Relaxed surfaces of MgSnAsP (Cc)

Miller indices refer to the conventional cell with roughly a = 8.4 Å, b = 8.4 Å, c = 7.2 Å, beta = 125.9°. A slab's termination, or an adsorbate's site, needn't be the most stable one. Unless it was free, the lattice is the bulk crystal's, which may come from another functional.

A (010) slab (6 As, 6 Mg, 6 P and 6 Sn atoms), relaxed in r2SCAN+rVV10:
24
Lattice="7.1823 0 0 -2.2392 6.8594 0 0 0 24.9465" pbc="T T F"
P 4.306 3.404 6.873
As -0.325 6.836 7.029
Sn 2.225 2.49 7.608
Mg 4.478 5.792 7.622
Mg 5.294 2.581 9.072
As 0.554 3.457 9.31
Sn 0.678 6.066 9.309
P 5.301 0.054 9.375
As 4.217 3.483 11.331
P 1.72 0.045 11.386
Sn 4.27 6.091 11.443
Mg 1.755 2.583 11.501
Mg 0.635 6.012 13.445
Sn 5.39 2.661 13.504
As 5.337 0.053 13.615
P 0.6 3.474 13.56
As 1.674 0.028 15.637
Sn 1.798 2.636 15.637
P 4.181 3.484 15.572
Mg 4.174 6.011 15.874
Mg 5.597 2.362 17.325
Sn 1.105 5.919 17.339
As 0.795 3.406 17.917
P 3.186 6.834 18.074

A (20-1) slab (6 As, 6 Mg, 6 P and 6 Sn atoms), relaxed in r2SCAN+rVV10 with the first 8 atoms held:
24
Lattice="7.1991 0 0 -2.2337 6.8438 0 0 0 24.9753" pbc="T T F"
P 6.61 1.701 11.428
Mg 1.81 2.519 11.387
As 1.906 5.129 11.441
Sn 4.348 6.021 11.474
Mg 5.482 2.637 13.501
P -1.683 5.171 13.542
As 3.031 1.735 13.555
Sn 0.707 5.981 13.588
P 1.776 5.186 6.925
As 6.516 1.852 7.057
Mg 4.005 6.112 7.557
Sn 1.606 2.922 7.674
Mg 0.823 5.966 9.169
P 3.042 1.67 9.284
Sn 5.43 2.526 9.339
As -1.641 5.127 9.353
P 1.896 5.133 15.644
As 6.603 1.656 15.678
Sn 1.83 2.607 15.72
Mg 4.337 5.874 15.729
Sn 5.128 2.925 17.373
Mg 0.419 6.199 17.381
P 2.92 1.86 17.857
As 5.304 5.282 18.135

A (001) slab (12 As, 12 Mg, 12 P and 12 Sn atoms), relaxed in r2SCAN+rVV10 with the first 28 atoms held:
48
Lattice="5.9786 0 0 -0.0006 11.9573 0 0 0 31.8071" pbc="T T F"
Sn 1.465 0.011 11.533
Mg 4.585 2.992 11.534
Sn 1.465 5.99 11.533
Mg 4.585 8.971 11.534
As 2.999 1.523 12.993
P 0.009 4.531 12.987
As 2.999 7.502 12.993
P 0.009 10.51 12.987
Mg 1.507 3.101 14.448
Sn 4.505 5.959 14.446
Mg 1.507 9.079 14.448
Sn 4.504 11.938 14.446
As 0.039 1.514 15.907
P 3.046 4.504 15.9
As 0.038 7.493 15.907
P 3.046 10.482 15.9
Mg 1.616 0.023 17.361
Sn 4.474 3.02 17.36
Mg 1.616 6.002 17.361
Sn 4.474 8.999 17.36
P 3.019 1.562 18.814
As 0.029 4.533 18.82
P 3.019 7.54 18.814
As 0.029 10.511 18.82
Mg 4.517 0.131 20.275
Sn 1.536 2.99 20.273
Mg 4.517 6.11 20.275
Sn 1.535 8.968 20.273
As 5.305 9.723 6.991
P 3.554 8.177 7.099
Sn 1.492 8.973 8.475
Mg 4.819 11.627 8.726
Sn 2.247 2.231 8.819
Mg 4.233 6.49 8.806
As 2.964 4.485 9.949
P 0.079 1.51 10.006
P 0.142 7.5 10.085
As 2.944 10.494 10.078
As 2.935 4.548 21.727
P 0.129 7.547 21.727
P 0.092 1.558 21.834
As 2.994 10.554 21.813
Mg 4.879 3.492 23.017
Sn 0.727 11.337 22.965
Mg 4.285 8.629 23.071
Sn 1.505 6.082 23.33
P 5.448 5.251 24.704
As 3.694 6.792 24.824

A (22-3) slab (10 As, 10 Mg, 10 P and 10 Sn atoms), relaxed in r2SCAN+rVV10 with the first 8 atoms held:
40
Lattice="5.9786 0 0 0.0396 16.7258 0 0 0 22.7416" pbc="T T F"
Mg 4.517 14.533 11.326
Mg 4.585 1.918 11.394
P 0.01 4.034 11.364
Sn 4.505 6.076 11.416
As 0.039 8.193 11.395
Sn 4.474 10.286 11.388
As 0.029 12.388 11.381
P 0.077 16.552 11.39
As 0.05 12.433 6.937
P 0.277 4.111 7.016
P 0.144 8.357 6.956
As 0.212 16.562 7.043
Mg 4.891 2.122 7.522
Mg 4.976 6.17 7.551
Sn 4.882 10.238 7.718
Sn 4.81 14.523 7.751
Sn 1.397 4.087 9.195
Mg 1.456 8.269 9.161
Mg 1.533 12.384 9.23
As 3.011 2.003 9.307
As 2.997 6.156 9.271
P 2.989 10.323 9.326
P 2.929 14.51 9.331
Sn 1.535 16.64 9.311
As 2.9 1.898 13.406
Mg 1.449 4.072 13.472
P 3.001 6.072 13.455
P 3.011 10.248 13.464
As 3.064 14.361 13.488
Sn 1.521 16.425 13.481
Mg 1.522 8.18 13.601
Sn 1.469 12.264 13.607
Sn 4.844 1.828 15.032
Sn 4.875 6.115 15.094
Mg 4.913 10.253 15.165
Mg 4.992 14.3 15.237
P 0.199 16.539 15.628
As 0.089 3.927 15.824
P 0.296 12.252 15.755
As 0.183 8.064 15.911
